Relaxed surfaces of SiTi3Ru4 (Im-3m)

Miller indices refer to the conventional cell with roughly a = 6.1 Å. A slab's termination, or an adsorbate's site, needn't be the most stable one. Unless it was free, the lattice is the bulk crystal's, which may come from another functional.

A (110) slab (12 Ru, 3 Si and 9 Ti atoms), relaxed in r2SCAN with the first 8 atoms held:
24
Lattice="5.2342 0 0 -1.7447 4.9349 0 0 0 25.3843" pbc="T T F"
Si 0 0 11.624
Ru 2.617 0 11.624
Ru -0.872 2.467 11.624
Ti 1.745 2.467 11.624
Ru 0.872 1.234 13.761
Ti 3.489 1.234 13.761
Ti 0 3.701 13.761
Ru 2.617 3.701 13.761
Ti 0 0 7.274
Si 1.745 2.467 7.424
Ru 2.617 0 7.454
Ru -0.872 2.467 7.454
Ti 3.483 1.238 9.432
Ti 0.006 3.697 9.432
Ru 0.866 1.225 9.506
Ru 2.623 3.71 9.506
Ti 0 0 15.944
Ru 2.617 0 15.887
Ru -0.872 2.467 15.887
Si 1.745 2.467 15.875
Ru 0.855 1.209 17.911
Ru 2.635 3.726 17.911
Ti 3.414 1.287 18.053
Ti 0.075 3.648 18.053

A (211) slab (20 Ru, 5 Si and 15 Ti atoms), relaxed in r2SCAN with the first 16 atoms held:
40
Lattice="5.2342 0 0 0 8.5475 0 0 0 25.8035" pbc="T T F"
Ru 0.872 2.137 11.051
Ti 3.489 2.137 11.051
Ru 0.872 6.411 11.051
Ti 3.489 6.411 11.051
Si 1.745 0 12.285
Ru 4.362 0 12.285
Ti 1.745 4.274 12.285
Ru 4.362 4.274 12.285
Ti 0 2.137 13.519
Ru 2.617 2.137 13.519
Ti 0 6.411 13.519
Ru 2.617 6.411 13.519
Ru 0.872 0 14.752
Ti 3.489 0 14.752
Ru 0.872 4.274 14.752
Si 3.489 4.274 14.752
Ru 0.827 0 7.531
Ti 3.524 4.274 7.467
Si 3.437 0 7.579
Ru 1.021 4.274 7.551
Ti 1.731 2.125 8.458
Ti 1.731 6.423 8.458
Ru 4.299 2.159 8.615
Ru 4.299 6.389 8.615
Ti 0.019 0 9.794
Si 0.027 4.274 9.85
Ru 2.606 0 9.888
Ru 2.643 4.274 9.851
Ru 4.351 2.141 15.963
Ti 1.746 2.163 16.022
Ti 1.746 6.385 16.022
Ru 4.351 6.406 15.963
Si 0.012 0 17.177
Ru 2.679 0 17.23
Ti 0.046 4.274 17.333
Ru 2.735 4.274 17.271
Ru 0.875 2.067 18.243
Ru 0.875 6.481 18.243
Ti 3.628 2.044 18.398
Ti 3.628 6.504 18.398

A (321) slab (28 Ru, 7 Si and 21 Ti atoms), relaxed in r2SCAN with the first 20 atoms held:
56
Lattice="5.2342 0 0 -1.7447 13.0565 0 0 0 26.0072" pbc="T T F"
Ti 1.745 0.933 11.388
Ru 4.362 0.933 11.388
Ru 0.872 7.461 11.388
Si 3.489 7.461 11.388
Ti 1.745 5.129 12.196
Ru 4.362 5.129 12.196
Ru 0.872 11.658 12.196
Ti 3.489 11.658 12.196
Si 0 2.798 13.004
Ru 2.617 2.798 13.004
Ru -0.872 9.326 13.004
Ti 1.745 9.326 13.004
Ru 0.872 0.466 13.811
Ti 3.489 0.466 13.811
Ti 0 6.995 13.811
Ru 2.617 6.995 13.811
Ru 0.872 4.663 14.619
Ti 3.489 4.663 14.619
Si 0 11.191 14.619
Ru 2.617 11.191 14.619
Ti 0.089 12.546 7.507
Ru 2.815 12.527 7.532
Ti 3.429 10.275 8.125
Ru 4.337 3.702 8.332
Ru 0.866 10.294 8.301
Si 1.692 3.705 8.395
Ti -0.018 1.438 8.834
Ti 1.794 7.874 8.946
Ru 2.566 1.37 8.999
Ru -0.885 7.988 9.063
Ti -0.045 5.628 9.639
Ru 2.548 5.603 9.812
Ru -0.867 12.124 9.818
Si 1.769 12.133 9.828
Ru 0.858 3.252 10.647
Ti 3.508 3.275 10.559
Ti -0.018 9.764 10.552
Ru 2.602 9.794 10.598
Ru 4.385 2.342 15.395
Ru 0.863 8.856 15.412
Ti 1.755 2.349 15.453
Ti 3.49 8.869 15.463
Ru -0.831 6.511 16.237
Si 1.769 6.475 16.219
Ru 0.879 13.05 16.185
Ti 0.006 0.002 16.251
Ru 2.66 4.182 16.932
Ti 0.024 4.267 17.114
Ru -0.761 10.728 17.078
Ti 1.808 10.701 17.152
Ru 2.614 8.357 17.628
Ru 0.922 1.86 17.731
Si 3.501 1.923 17.734
Ti 0.142 8.289 17.766
Ru 2.6 12.74 18.446
Ti 0.131 12.661 18.57

A (310) slab (24 Ru, 6 Si and 18 Ti atoms), relaxed in r2SCAN with the first 16 atoms held:
48
Lattice="6.044 0 0 -3.022 9.5564 0 0 0 25.212" pbc="T T F"
Ru 1.511 1.911 11.173
Ru 4.533 1.911 11.173
Ti 0 6.689 11.173
Ti 3.022 6.689 11.173
Ti 0 0 12.128
Si 3.022 0 12.128
Ru -1.511 4.778 12.128
Ru 1.511 4.778 12.128
Ti 0 2.867 13.084
Ti 3.022 2.867 13.084
Ru -1.511 7.645 13.084
Ru 1.511 7.645 13.084
Ru 1.511 0.956 14.039
Ru 4.533 0.956 14.039
Ti 0 5.734 14.039
Si 3.022 5.734 14.039
Ti 3.022 4.675 7.398
Ti 0 4.589 7.488
Ru -1.564 9.5 7.564
Ru 1.564 9.5 7.564
Ti 0 7.714 8.197
Ru 1.53 2.997 8.306
Ru 4.514 2.997 8.306
Si 3.022 7.664 8.434
Ti 3.022 0.94 9.187
Ti 0 0.993 9.208
Ru -1.513 5.764 9.217
Ru 1.513 5.764 9.217
Ti 3.022 3.813 10.21
Ru -1.498 8.587 10.243
Ru 1.498 8.587 10.243
Si 0 3.811 10.25
Ru 1.516 3.839 14.977
Ru 4.528 3.839 14.977
Ti 0 8.611 15.014
Ti 3.022 8.601 15.012
Si 0 1.889 15.889
Ti 3.022 1.902 16.014
Ru -1.529 6.655 15.986
Ru 1.529 6.655 15.986
Ru -1.549 9.481 16.866
Ru 1.549 9.481 16.866
Ti 0 4.72 17.023
Ti 3.022 4.673 16.957
Ru 1.478 2.884 17.633
Ru 4.566 2.884 17.633
Si 0 7.763 17.639
Ti 3.022 7.744 17.813
